Relaxed structures: TiSi on amorphous Al2O3

The learned potential PET-MAD made the oxide and the electrode by melting and quenching. DFT then relaxed the atoms toward forces of 0.1 eV/Å.

A periodic stack of oxide and electrode (Al58O87Si39Ti38), relaxed in r2SCAN:
222
Lattice="10.5 0 0 0 10.5 0 0 0 27.9859" pbc="T T T"
O 1.103 6.532 0.198
Al 1.785 2.731 0.29
O 4.718 9.892 0.342
O 9.101 2.035 0.375
Al 8.839 9.946 0.373
O 6.636 6.365 0.53
O 8.938 8.147 0.461
O 3.578 2.259 0.564
O 9.325 5.644 0.61
Al 4.865 1.031 0.735
O 0.522 3.805 0.995
O 2.074 9.277 0.989
Al 5.279 5.428 1.214
O 1.279 1.253 1.303
O 3.579 5.908 1.4
Al 0.394 5.455 1.472
Al 7.801 7.245 1.489
O 8.512 0.119 1.975
O 5.919 1.072 2.124
Al 9.001 1.841 2.153
O 6.957 8.532 2.331
O 7.865 3.156 2.585
O 5.886 4.703 2.641
Al 2.304 9.326 2.736
O 1.107 5.986 2.948
Al 6.918 10.224 2.935
Al 2.886 6.305 3.005
Al 1.213 1.127 3.114
O 7.941 6.453 3.056
Al 6.426 2.332 3.25
O 10.27 2.145 3.284
O 2.93 0.368 3.397
O 3.042 7.947 3.372
O 0.678 9.855 3.376
Al 7.935 4.74 3.461
Al 6.745 7.671 3.989
O 7.426 1.095 4.119
O 9.608 4.638 4.106
O 3.438 5.04 4.066
O 5.179 2.874 4.292
Al 5.232 4.719 4.325
O 6.028 9.38 4.305
Al 0.257 5.905 4.565
O 5.454 6.566 4.612
Al 0.095 3.105 4.832
O 1.552 1.907 4.859
O 7.06 4.544 4.997
Al 0.33 9.246 4.994
O 0.165 7.524 5.142
Al 2.76 0.662 5.162
O 1.122 4.585 5.484
O 7.688 7.646 5.535
O 9.437 10.144 5.679
Al 8.084 1.135 5.777
Al 2.834 4.893 5.754
O 4.368 0.902 5.901
O 9.204 2.589 5.885
O 1.898 9.695 5.865
Al 5.485 9.988 5.859
Al 5.109 2.546 6.044
Al 4.839 6.987 6.199
O 4.287 4.08 6.308
O 3.095 6.584 6.302
Al 7.899 3.749 6.36
O 4.434 8.699 6.403
Al 8.308 9.047 6.443
O 6.792 2.385 6.568
O 7.08 10.3 6.565
Al 2.692 8.326 6.756
Al 7.697 6.636 7.054
O 8.322 5.053 7.448
O 5.976 6.644 7.477
O 8.696 7.969 7.748
Si 1.895 2.059 8.882
Ti 1.744 10.069 8.928
Si 0.735 5.899 9.115
Si 2.228 7.717 9.127
Si 3.951 0.783 9.252
Ti 5.919 7.292 9.388
Ti 8.813 5.297 9.531
Ti 8.464 8.128 9.67
Si 6.465 9.806 9.702
Si 10.445 1.269 9.888
Si 7.888 3.117 10.447
Ti 0.776 3.719 10.396
Ti 4.005 9.004 10.492
Si 3.404 3.217 10.687
Si 10.357 9.528 10.693
Ti 5.72 1.55 10.916
Ti 2.77 5.96 10.948
Ti 2.341 0.792 11.419
Si 0.258 6.073 11.416
Si 7.366 6.439 11.408
Ti 8.448 0.493 11.467
Si 5.012 6.831 11.7
Si 1.614 8.33 11.665
Ti 5.747 4.289 11.981
Ti 6.563 8.912 11.997
Si 0.043 2.066 12.293
Ti 9.013 4.756 12.583
Ti 9.181 7.962 12.566
Si 4.619 10.387 12.633
Si 7.698 2.658 12.698
Si 4.042 2.207 12.851
Ti 1.652 4.017 13.052
Ti 3.535 8.277 13.226
Ti 0.436 10.025 13.31
Si 3.61 5.751 13.403
Ti 6.221 1.294 13.948
Si 1.858 1.646 13.932
Ti 6.254 6.214 13.893
Ti 0.86 6.774 13.878
Si 8.288 10.068 13.906
Ti 6.182 8.773 14.51
Ti 9.514 1.832 14.604
Ti 4.111 3.715 14.82
Si 10.219 4.365 14.837
Si 8.72 6.496 14.758
Ti 7.476 3.952 14.95
Si 1.923 8.81 15.084
Ti 3.803 0.207 15.183
Si 1.896 5.195 15.621
Si 0.977 0.402 15.774
Ti 3.731 6.981 15.774
Ti 9.72 8.818 15.752
Si 5.642 5.215 16.236
Ti 6.962 0.05 16.274
Ti 1.725 2.821 16.287
Si 1.13 7.339 16.734
Si 4.944 8.908 16.671
Ti 7.093 7.236 16.825
Si 8.104 2.329 16.852
Ti 5.511 2.668 16.951
Ti 9.922 5.479 17.067
Si 3.686 4.393 17.304
Ti 2.252 9.5 17.584
Ti 10.147 1.124 17.748
Si 7.473 4.618 17.662
Si 4.62 0.457 17.802
Si 8.416 9.39 17.977
Si 4.737 6.891 18.207
Si 0.583 3.598 18.441
Ti 2.207 5.889 18.484
Si 6.127 9.148 18.773
Ti 10.401 8.167 18.883
Ti 6.923 1.124 19.009
Ti 8.745 3.13 19.32
Si 1.091 10.401 19.671
Si 9.191 0.274 19.974
Si 0.5 2.09 20.255
O 2.468 5.841 20.431
O 10.169 7.234 20.676
O 6.203 1.512 20.775
O 5.34 4.23 21.009
O 8.346 3.99 21.078
Al 3.98 5.374 21.295
O 7.284 6.648 21.3
Al 6.929 4.97 21.387
Al 1.074 6.397 21.379
Al 7.11 0.093 21.623
Al 8.791 7.557 21.739
Al 9.864 3.559 21.937
O 7.787 8.967 21.954
Al 5.983 2.676 22.119
O 4.623 6.855 22.15
O 0.485 4.917 22.245
Al 6.165 7.928 22.187
O 5.508 9.655 22.299
O 1.707 7.327 22.734
O 3.16 4.881 22.832
O 7.319 1.388 22.931
O 4.688 1.94 23.115
O 6.583 4.281 23.097
O 9.416 7.147 23.376
Al 4.744 0.121 23.471
Al 3.288 6.668 23.533
O 9.575 3.118 23.573
Al 1.597 4.615 23.617
O 6.74 7.255 23.761
O 3.047 0.405 24.041
Al 8.479 1.933 24.127
Al 3.244 2.194 24.148
Al 6.212 5.61 24.198
Al 0.51 7.254 24.237
O 1.697 2.972 24.282
O 3.582 8.272 24.508
O 1.682 5.975 24.741
O 0.737 9.027 24.7
O 4.599 5.952 24.817
Al 8.257 7.296 24.8
Al 2.406 9.527 24.918
O 9.816 1.036 24.999
O 5.639 0.122 25.052
O 8.302 9.114 25.192
O 7.395 2.223 25.506
Al 0.389 2.464 25.475
O 4.228 2.703 25.539
Al 9.884 9.857 25.523
Al 5.718 1.779 25.593
O 7.364 5.767 25.58
Al 4.614 7.45 25.723
O 9.815 7.108 25.832
Al 6.803 9.617 26.021
O 10.15 3.767 26.287
O 6.016 8.16 26.336
O 2.514 9.868 26.618
O 1.368 1.733 26.823
O 3.542 7.329 27.135
Al 4.155 3.318 27.223
Al 6.882 5.232 27.158
O 7.583 0.12 27.282
Al 7.611 2.032 27.33
O 10.277 9.978 27.286
O 5.754 1.948 27.4
O 2.615 4.217 27.375
Al 9.999 6.999 27.535
O 7.724 3.818 27.614
O 5.205 4.679 27.555
Al 1.352 0.154 27.83
Al 2.705 5.918 27.772
Al 9.503 3.812 27.866
Al 3.393 8.957 27.859

A periodic stack of oxide and electrode (Al58O87Si39Ti38), relaxed in r2SCAN:
222
Lattice="10.5 0 0 0 10.5 0 0 0 27.7564" pbc="T T T"
O 9.94 0.671 0.003
O 7.11 2.151 0.292
O 2.192 9.555 0.309
O 2.4 1.487 0.519
O 6.765 7.203 0.483
Al 2.145 7.631 0.53
O 4.04 7.722 0.775
Al 0.38 9.711 0.826
Al 8.297 0.937 0.854
O 5.106 3.363 1.147
Al 6.933 3.843 1.198
O 0.221 2.88 1.278
Al 1.384 4.343 1.293
O 2.223 6.034 1.372
O 0.611 8.034 1.54
Al 2.591 0.4 1.943
O 10.334 5.141 1.92
Al 7.144 6.959 2.23
O 6.676 5.286 2.306
O 0.887 0.128 2.418
O 8.69 0.463 2.434
O 7.955 3.275 2.506
Al 9.67 3.591 2.532
Al 4.45 8.115 2.46
Al 4.157 3.147 2.638
Al 10.453 6.765 2.571
O 2.63 4.04 2.704
O 6.16 8.278 2.939
O 3.652 9.609 2.893
O 3.62 1.509 3.05
O 8.745 7.163 2.981
Al 2.643 5.775 3.053
Al 10.048 0.815 3.438
O 4.097 6.643 3.407
O 1.198 6.397 3.828
O 10.176 2.573 3.904
O 5.206 3.602 3.998
Al 7.103 4.249 3.953
Al 4.211 0.285 4.19
O 8.91 4.924 4.381
O 5.979 0.222 4.626
Al 6.377 8.993 4.62
O 6.711 5.968 4.794
Al 8.41 6.645 4.772
O 9.777 0.019 5.018
Al 5.006 6.411 4.985
O 7.649 2.961 5.233
Al 9.569 3.558 5.335
O 7.862 8.42 5.256
O 4.955 8.173 5.354
Al 4.274 3.562 5.62
Al 0.993 6.416 5.62
O 9.912 7.236 5.627
O 3.392 10.418 5.723
Al 6.683 1.582 5.806
Al 9.465 8.926 5.845
O 4.122 5.248 5.861
O 0.604 4.702 6.008
O 2.72 2.775 6.103
O 2.131 7.633 6.069
O 5.058 2.096 6.268
Al 3.467 8.678 6.335
O 10.214 2.453 6.618
Al 9.538 0.848 6.655
O 7.777 0.822 6.995
Al 3.405 1.283 6.961
Al 1.275 3.366 7.019
O 10.015 9.739 7.325
O 1.748 1.043 7.813
Si 4.24 8.328 8.601
Si 6.512 8.375 8.687
Ti 0.889 10.018 8.737
Si 2.646 4.539 9.047
Si 9.337 4.694 8.985
Ti 7.37 0.421 9.057
Si 4.763 0.889 9.186
Si 6.496 3.121 9.214
Ti 4.964 5.853 9.508
Ti 2.24 1.858 9.616
Si 10.377 6.642 9.798
Si 7.354 5.318 9.928
Ti 2.545 7.021 10.041
Si 4.356 3.214 10.108
Si 2.965 9.714 10.18
Si 9.998 0.824 10.311
Ti 0.627 4.106 10.633
Ti 8.482 2.81 10.782
Ti 7.454 7.719 10.87
Ti 5.429 9.496 11.015
Si 6.357 1.585 11.309
Ti 10.378 8.697 11.296
Si 1.482 0.262 11.735
Ti 3.164 4.834 11.725
Ti 3.908 1.195 11.788
Ti 9.062 5.499 11.835
Ti 6.014 4.174 11.877
Si 4.976 6.903 11.941
Si 8.097 10.125 11.859
Si 0.998 6.292 12.021
Si 1.861 2.595 12.339
Ti 2.681 8.352 12.499
Ti 9.97 1.346 12.949
Si 8.691 7.667 12.954
Si 8.267 3.512 13.291
Si 0.583 9.489 13.638
Ti 0.407 4.189 13.682
Ti 6.401 8.582 13.684
Si 4.354 9.943 13.657
Si 2.455 6.017 13.983
Ti 2.342 0.84 14.178
Ti 5.86 1.459 14.155
Ti 3.546 3.64 14.18
Si 8.23 0.221 14.331
Si 6.109 4.071 14.386
Ti 0.157 7.058 14.487
Ti 7.992 5.769 14.809
Ti 4.795 6.293 14.93
Si 8.661 8.405 15.119
Ti 2.533 8.491 15.149
Ti 8.341 2.547 15.681
Si 3.877 1.918 15.918
Si 10.066 4.762 16.045
Ti 10.489 10.022 16.032
Ti 0.936 2.487 16.137
Si 6.613 7.816 16.146
Ti 4.774 9.761 16.248
Ti 2.1 5.224 16.356
Si 2.321 0.27 16.687
Ti 5.364 3.839 16.733
Ti 7.652 10.083 16.665
Si 6.121 1.494 16.838
Si 0.99 7.508 16.931
Ti 9.032 7.145 17.237
Si 3.485 7.458 17.294
Si 8.089 4.5 17.403
Si 9.446 1.358 17.645
Si 6.369 6.085 17.72
Si 2.589 3.307 18.077
Si 3.977 5.321 18.266
Ti 4.123 1.194 18.4
Ti 10.315 3.544 18.522
Si 9.441 9.585 18.493
Ti 1.981 9.162 18.603
Si 4.559 9.051 18.739
Ti 6.988 8.354 18.82
Ti 1.205 1.166 18.876
O 4.536 1.339 20.531
O 1.826 9.371 20.617
Al 3.265 10.43 20.619
O 10.05 3.009 20.738
O 7.488 8.155 20.739
O 7.431 0.616 20.815
O 2.111 1.473 21.099
Al 8.803 1.776 21.195
O 4.723 3.873 21.165
Al 8.521 9.591 21.229
O 9.926 0.441 21.39
Al 3.58 2.634 21.445
Al 5.792 0.523 21.518
O 4.527 9.698 21.729
Al 0.948 2.662 21.796
O 5.399 6.737 21.767
Al 7.188 6.83 21.822
Al 0.586 9.687 21.767
O 9.846 8.473 22.015
O 2.204 3.876 22.061
Al 5.424 5.007 22.137
O 7.245 5.006 22.098
Al 4.359 8.044 22.355
O 2.747 7.687 22.814
O 8.309 2.315 22.862
O 8.004 9.803 23.012
O 6.012 1.178 23.113
Al 8.111 4.026 23.32
O 3.777 2.403 23.383
O 7.751 7.192 23.428
O 1.172 10.002 23.44
O 0.633 2.298 23.555
Al 3.146 4.038 23.558
Al 9.061 8.415 23.664
O 4.712 4.918 23.81
Al 7.684 0.811 23.907
O 5.245 8.37 23.898
Al 1.705 8.35 24.004
O 9.573 4.56 24.149
Al 0.553 0.792 24.509
Al 4.972 1.616 24.518
O 0.087 7.764 24.486
Al 0.459 3.657 24.682
Al 6.718 7.844 24.736
O 7.24 4.104 24.886
O 2.031 4.516 24.856
O 9.344 0.482 24.952
Al 4.19 9.134 25.07
O 3.926 0.347 25.277
O 6.574 0.762 25.386
Al 5.554 4.708 25.415
O 2.639 8.582 25.437
O 8.155 8.649 25.388
O 6.413 6.428 25.825
O 5.026 2.985 25.902
Al 8.755 4.309 25.949
O 1.443 1.144 25.999
O 10.14 3.196 26.211
Al 0.015 7.315 26.188
O 5.405 8.71 26.349
O 9.265 6.085 26.402
Al 9.005 9.947 26.407
Al 2.514 5.206 26.486
O 4.257 5.647 26.555
O 1.55 6.689 26.802
Al 6.13 10.289 26.793
Al 2.896 0.432 26.887
Al 7.694 6.317 27.084
O 10.2 8.807 27.061
Al 5.143 7.13 27.255
O 1.894 3.897 27.432
O 7.599 4.598 27.447
Al 0.773 2.196 27.461
Al 5.383 2.283 27.527
O 4.786 0.624 27.614
O 7.652 10.091 27.605

A periodic stack of oxide and electrode (Al58O87Si39Ti38), relaxed in r2SCAN:
222
Lattice="10.5 0 0 0 10.5 0 0 0 28.5159" pbc="T T T"
O 8.54 8.325 0.143
O 6.354 0 0.412
O 0.84 0.73 0.359
O 5.958 7.373 0.55
O 8.512 1.916 0.642
Al 6.666 5.797 0.65
Al 9.649 7.094 0.806
Al 6.874 8.818 0.815
Al 2.368 1.302 1.322
Al 10.036 1.414 1.31
Al 3.626 5.923 1.338
O 5.184 4.912 1.4
Al 2.188 8.601 1.527
O 8.239 6.211 1.619
Al 7.328 0.852 1.837
O 0.66 7.561 1.777
O 3.314 2.613 2.088
O 6.208 2.113 2.267
O 3.421 7.507 2.302
O 2.504 10.223 2.277
Al 4.978 3.293 2.37
O 2.34 5.08 2.356
O 0.816 1.996 2.509
O 7.123 9.489 2.49
O 9.098 0.682 2.663
Al 1.236 6.299 3.009
Al 8.467 5.878 3.294
O 10.21 5.519 3.365
Al 2.531 3.434 3.497
Al 10.343 1.133 3.824
O 4.278 4.022 3.877
Al 2.504 0.045 4.027
O 8.06 4.297 3.96
Al 3.798 7.622 4.141
Al 7.055 8.766 4.096
O 8.271 7.352 4.254
O 5.642 7.707 4.31
O 1.903 7.173 4.382
O 2.802 1.708 4.522
Al 10.041 4.208 4.578
O 0.806 10.309 4.559
O 1.37 4.125 4.796
O 3.551 9.343 4.758
O 9.924 2.441 4.869
O 5.506 2.023 5.516
Al 4.494 4.661 5.484
O 4.003 6.38 5.531
O 7.154 9.952 5.454
Al 7.591 4.137 5.685
Al 3.862 1.907 5.957
O 6.148 5.117 5.968
O 9.136 5.171 5.965
Al 5.676 6.985 6.045
Al 8.813 6.95 5.959
Al 1.467 7.174 6.104
O 10.284 7.876 6.116
Al 6.799 1.122 6.177
Al 0.382 9.592 6.212
O 7.935 2.534 6.429
O 3.425 3.585 6.416
Al 9.654 2.014 6.622
Al 1.705 4.032 6.605
Al 3.625 9.403 6.593
O 9.801 0.309 6.709
O 7.324 7.505 6.691
O 1.962 8.772 6.755
O 5.093 8.503 6.912
O 3.495 0.584 7.072
O 1.624 5.746 7.088
O 0.415 3.038 7.297
Al 6.774 9.148 7.275
O 6.49 0.347 7.713
Ti 2.175 5.659 9.024
Ti 3.377 0.743 9.177
Ti 0.47 2.916 9.377
Si 3.039 3.238 9.486
Si 5.61 2.877 9.633
Si 4.58 6.411 9.565
Si 0.745 0.338 9.67
Ti 6.203 0.422 9.693
Si 8.411 6.979 9.675
Si 8.098 9.223 9.85
Ti 6.851 5.052 9.957
Si 8.43 2.964 10.076
Si 4.438 8.924 10.075
Ti 0.141 8.276 10.208
Ti 10.06 5.38 10.609
Si 2.341 9.618 10.842
Ti 9.222 0.718 11.146
Si 1.801 4.362 11.173
Si 4.499 1.684 11.38
Ti 4.343 4.456 11.383
Ti 2.71 7.096 11.373
Ti 6.119 7.422 11.392
Ti 1.976 1.783 11.608
Si 10.151 3.159 11.917
Si 6.872 9.995 12.049
Ti 6.873 2.256 12.167
Ti 8.683 8.024 12.182
Si 6.626 4.91 12.48
Si 0.364 6.888 12.494
Ti 0.736 9.543 12.768
Ti 4.025 9.802 12.83
Ti 9.265 4.983 13.541
Si 8.834 10.219 13.54
Ti 1.919 5.04 13.62
Ti 4.599 6.494 13.63
Ti 4.26 2.508 13.783
Si 2.202 7.703 13.874
Si 2.076 1.058 13.967
Si 7.242 6.603 13.99
Ti 10.151 1.871 14.096
Ti 6.637 8.978 14.398
Ti 9.775 7.602 14.735
Si 6.397 1.189 14.825
Ti 6.743 3.894 14.921
Si 4.093 4.574 15.211
Si 4.196 8.538 15.18
Si 3.863 0.564 15.495
Ti 1.639 9.549 15.637
Si 0.434 5.219 15.735
Ti 2.139 2.963 15.984
Si 8.37 5.588 15.966
Ti 8.809 10.325 16.085
Ti 2.592 6.558 16.16
Ti 5.55 6.634 16.254
Si 0.373 1.176 16.455
Si 7.752 7.995 16.458
Ti 4.848 2.489 16.755
Ti 9.479 3.383 16.795
Ti 6.051 10.009 16.948
Si 7.296 1.974 17.005
Ti 10.003 7.077 17.506
Si 3.953 4.847 17.619
Si 3.962 8.477 17.571
Ti 2.661 0.435 17.847
Ti 6.81 4.55 17.819
Si 0.278 9.636 17.899
Si 0.825 2.461 18.39
Ti 1.321 4.985 18.361
Si 1.835 7.804 18.419
Ti 9.203 1.041 18.617
Si 8.483 9.017 18.562
Si 3.078 2.867 18.662
Si 9.116 4.766 18.877
Si 5.36 6.613 18.908
Si 3.097 6.274 19.741
Ti 7.681 6.591 19.871
Si 10.357 6.29 20.034
O 9.059 1.095 20.558
Al 8.526 9.822 20.995
O 3.159 6.468 21.544
O 6.882 5.881 21.633
O 10.122 9.245 21.608
Al 8.074 1.964 21.69
O 6.82 3.209 21.686
O 4.734 1.088 21.769
O 2.616 9.812 21.777
O 7.978 8.205 21.865
O 5.196 8.63 21.933
O 7.342 0.324 22.049
O 1.214 1.516 22.032
O 3.53 3.285 22.027
Al 3.438 8.242 22.121
Al 3.017 1.333 22.205
Al 5.223 2.753 22.201
Al 9.686 7.485 22.163
Al 0.93 10.205 22.153
Al 6.473 7.422 22.367
Al 5.715 10.282 22.445
O 9.139 3.126 22.541
Al 2.918 4.892 22.538
Al 7.796 4.616 22.63
Al 0.365 2.887 22.857
O 1.193 4.52 22.998
O 9.097 5.848 23.022
O 0.432 7.364 23.62
O 3.159 7.887 23.834
O 5.446 2.627 23.943
O 3.95 5.225 23.946
Al 0.092 5.655 23.918
O 0.867 9.95 23.895
O 3.064 1.162 24.015
O 6.073 7.301 24.097
O 5.452 10.325 24.158
O 7.004 4.671 24.27
O 0.497 2.292 24.517
Al 1.56 8.367 24.634
Al 4.37 6.826 24.805
Al 1.57 0.745 24.863
Al 4.624 1.359 24.913
Al 5.116 4.122 24.936
Al 6.918 6.165 25.22
O 10.467 4.972 25.541
Al 5.62 9.425 25.695
O 4.057 2.908 25.896
O 5.362 5.63 25.929
O 2.138 9.56 25.946
O 1.89 7.006 26.033
Al 0.345 3.188 26.056
O 4.467 8.112 26.134
O 8.352 6.689 26.164
O 7.187 9.143 26.276
O 4.881 0.378 26.429
O 1.473 1.442 26.538
Al 8.648 8.5 26.835
O 10.156 9.35 26.805
O 9.313 3.346 26.945
Al 9.148 5.228 26.919
Al 2.935 8.129 26.998
Al 2.85 2.538 27.078
O 1.708 3.93 27.123
Al 1.528 5.74 27.271
Al 1.088 10.178 27.375
O 6.294 2.469 27.572
Al 7.852 3.013 27.932
Al 5.331 1.11 27.958
O 7.662 4.827 28.036
O 10.359 6.036 28.039
O 2.868 6.376 28.306
O 3.529 1.527 28.386
O 2.24 9.035 28.36

A periodic stack of oxide and electrode (Al58O87Si39Ti38), relaxed in r2SCAN:
222
Lattice="10.5 0 0 0 10.5 0 0 0 27.3243" pbc="T T T"
O 8.208 2.936 0.143
O 8.521 0.253 0.236
Al 5.196 4.98 0.325
O 5.578 3.197 0.6
Al 7.98 6.869 0.552
O 3.449 5.091 0.73
O 6.243 6.3 0.692
O 4.757 0.59 1.013
O 4.102 8.313 1.019
O 1 6.223 1.095
Al 2.524 7.323 1.129
Al 3.173 9.94 1.165
Al 1.008 1.879 1.314
O 7.355 8.349 1.499
Al 7.092 3.014 1.578
O 1.877 3.259 1.831
Al 5.66 7.84 1.841
Al 8.727 0.523 1.931
O 2.33 0.851 1.935
O 1.802 8.836 1.867
O 8.817 6.53 2.141
O 7.171 1.364 2.319
O 10.084 1.646 2.346
Al 2.539 4.819 2.387
Al 5.607 0.527 2.553
Al 10.482 6.118 2.559
O 7.075 4.296 2.679
O 3.022 6.526 2.701
O 9.425 9.669 2.656
Al 8.565 8.209 2.863
Al 2.939 2.199 3.092
O 5.633 9.355 3.057
O 3.684 3.84 3.414
O 5.573 6.775 3.388
O 0.975 5.035 3.526
O 4.493 1.34 3.638
Al 1.147 8.765 3.552
O 10.326 7.506 3.731
Al 6.769 5.487 3.898
Al 0.131 1.1 3.969
O 1.668 1.921 4.343
Al 3.825 7.032 4.253
O 7.823 8.19 4.515
O 2.51 8.258 4.554
O 0.645 10.042 4.622
Al 6.165 8.902 4.72
O 9.193 0.988 4.968
Al 4.263 4.198 5.082
O 8.208 5.641 5.067
Al 1.435 5.122 5.244
O 5.895 4.797 5.313
O 3.181 5.611 5.269
Al 9.312 7.109 5.294
O 6.244 0.126 5.387
Al 4.73 1.158 5.422
O 4.747 8.189 5.505
Al 7.703 1.075 5.9
O 3.865 2.677 5.867
O 3.343 0.253 6.043
O 7.061 2.627 6.011
O 0.311 6.213 6.048
Al 2.151 1.902 6.12
Al 3.179 8.991 6.051
Al 10.05 10.211 6.124
O 1.236 3.641 6.219
Al 7.501 4.288 6.228
O 9.884 8.432 6.422
O 0.762 0.873 6.914
O 8.513 0.116 7.165
Al 0.642 7.482 7.324
O 8.876 4.278 7.4
O 2.233 8.3 7.367
Al 0.135 3.965 7.604
Si 0.397 1.458 8.543
Si 8.722 0.511 8.851
Si 4.303 2.339 8.883
Si 0.629 5.738 9.312
Ti 8.516 4.883 9.387
Si 2.996 5.381 9.357
Si 6.286 3.615 9.476
Ti 2.033 8.004 9.503
Ti 1.939 3.049 9.693
Si 10.273 9.315 9.653
Si 7.367 7.132 9.963
Ti 6.127 1.017 10.089
Si 5.717 8.91 10.088
Si 1.72 0.195 10.317
Si 3.757 1.402 10.972
Si 10.3 2.917 10.997
Ti 8.157 9.571 11.005
Si 3.8 6.679 11.117
Ti 9.74 7.151 11.069
Ti 4.342 3.968 11.264
Si 6.623 5.186 11.267
Ti 3.543 9.279 11.6
Ti 7.64 2.805 11.693
Ti 1.485 4.824 11.788
Si 9.313 4.812 11.835
Si 9.46 1.06 12.049
Si 1.669 7.344 12.006
Si 5.969 10.036 12.225
Ti 0.336 9.452 12.271
Ti 6.092 7.472 12.368
Ti 1.789 1.831 12.591
Ti 5.168 1.755 13.13
Si 8.724 8.258 13.269
Si 8.033 5.922 13.477
Si 3.527 3.662 13.645
Ti 9.687 3.159 13.749
Ti 3.367 6.253 13.669
Ti 0.042 6.404 13.812
Ti 7.839 0.122 13.857
Ti 5.787 4.798 13.966
Si 2.163 8.595 13.998
Si 10.46 0.673 14.158
Ti 4.474 9.719 14.195
Si 1.392 4.144 14.347
Si 7.246 2.674 14.484
Ti 6.819 7.588 15.028
Si 3.896 1.638 15.383
Ti 10.402 8.919 15.472
Si 1.678 6.941 15.763
Ti 1.321 1.832 15.858
Ti 8.034 5.054 15.909
Ti 4.101 7.736 16.032
Ti 8.918 1.385 16.228
Ti 3.157 4.822 16.18
Si 10.182 3.71 16.269
Si 7.965 9.523 16.31
Si 5.583 5.62 16.44
Si 3.005 10.012 16.414
Ti 5.641 10.449 16.497
Ti 5.846 3.015 16.728
Si 8.771 7.374 16.844
Ti 0.122 5.887 17.536
Si 0.85 10.276 17.523
Si 8.27 3.365 17.724
Ti 6.46 7.667 17.746
Si 1.587 3.742 17.83
Ti 3.141 1.683 17.914
Ti 1.926 7.902 18.142
Si 4.181 3.97 18.401
Si 4.188 6.524 18.374
Ti 10.449 1.922 18.452
Si 5.447 1.377 18.694
Ti 4.054 9.337 18.696
Ti 9.071 9.31 18.707
Ti 6.519 4.842 18.845
Si 6.577 9.77 18.988
Ti 7.793 1.473 19.153
O 10.068 5.875 19.421
Al 9.271 4.321 19.747
O 3.062 0.321 20.099
O 0.1 0.728 20.312
Al 1.459 10.092 20.428
O 1.425 8.206 20.502
O 7.747 4.723 20.668
Al 10.418 7.049 20.673
O 9.196 8.401 20.666
Al 4.029 1.824 20.762
O 10.368 3.417 20.945
O 8.03 2.062 21.062
O 5.341 3.175 21.236
Al 9.728 1.805 21.324
O 1.409 5.884 21.351
O 2.805 3.21 21.506
O 6.688 7.241 21.451
Al 1.327 4.139 21.592
Al 2.592 7.188 21.642
O 3.979 5.925 21.779
Al 6.99 3.282 21.879
O 3.944 8.428 21.867
Al 7.912 8.508 21.947
Al 4.177 4.211 22.061
Al 7.827 5.959 22.124
O 9.631 6.138 22.065
O 1.76 10.29 22.312
Al 5.159 7.162 22.361
O 4.313 1.005 22.527
O 7.472 9.991 22.602
Al 3.498 9.942 22.659
O 9.774 1.178 22.977
O 6.931 4.715 22.99
O 0.896 4.379 23.334
Al 0.443 6.133 23.296
O 6.868 2.119 23.396
O 1.724 7.416 23.393
O 8.1 7.416 23.426
Al 8.039 0.791 23.516
Al 0.788 0.495 23.592
O 4.62 3.712 23.713
Al 5.144 2.004 23.781
O 5.312 6.688 23.992
O 3.567 9.339 24.361
O 1.47 1.891 24.518
Al 5.762 5.092 24.476
Al 0.678 3.463 24.797
O 10.179 6.346 24.906
Al 2.025 8.424 24.904
Al 8.425 6.818 25.006
O 1.037 9.954 24.99
O 8.405 0.461 25.215
O 4.956 1.259 25.411
O 9.548 3.12 25.391
O 7.402 5.296 25.44
Al 4.553 9.977 25.693
Al 1.838 0.936 26.023
O 1.408 4.575 26.016
O 4.691 4.736 25.966
O 6.058 9.424 26.189
Al 8.551 4.27 26.322
O 1.863 7.426 26.396
O 8.331 7.942 26.378
Al 7.734 9.65 26.383
Al 9.138 1.584 26.478
Al 3.042 4.216 26.539
Al 0.538 6.132 26.593
O 3.01 2.441 26.695
O 3.022 10.262 26.7
O 0.43 1.447 27.028
Al 4.643 1.877 27.11
O 9.292 5.63 27.141
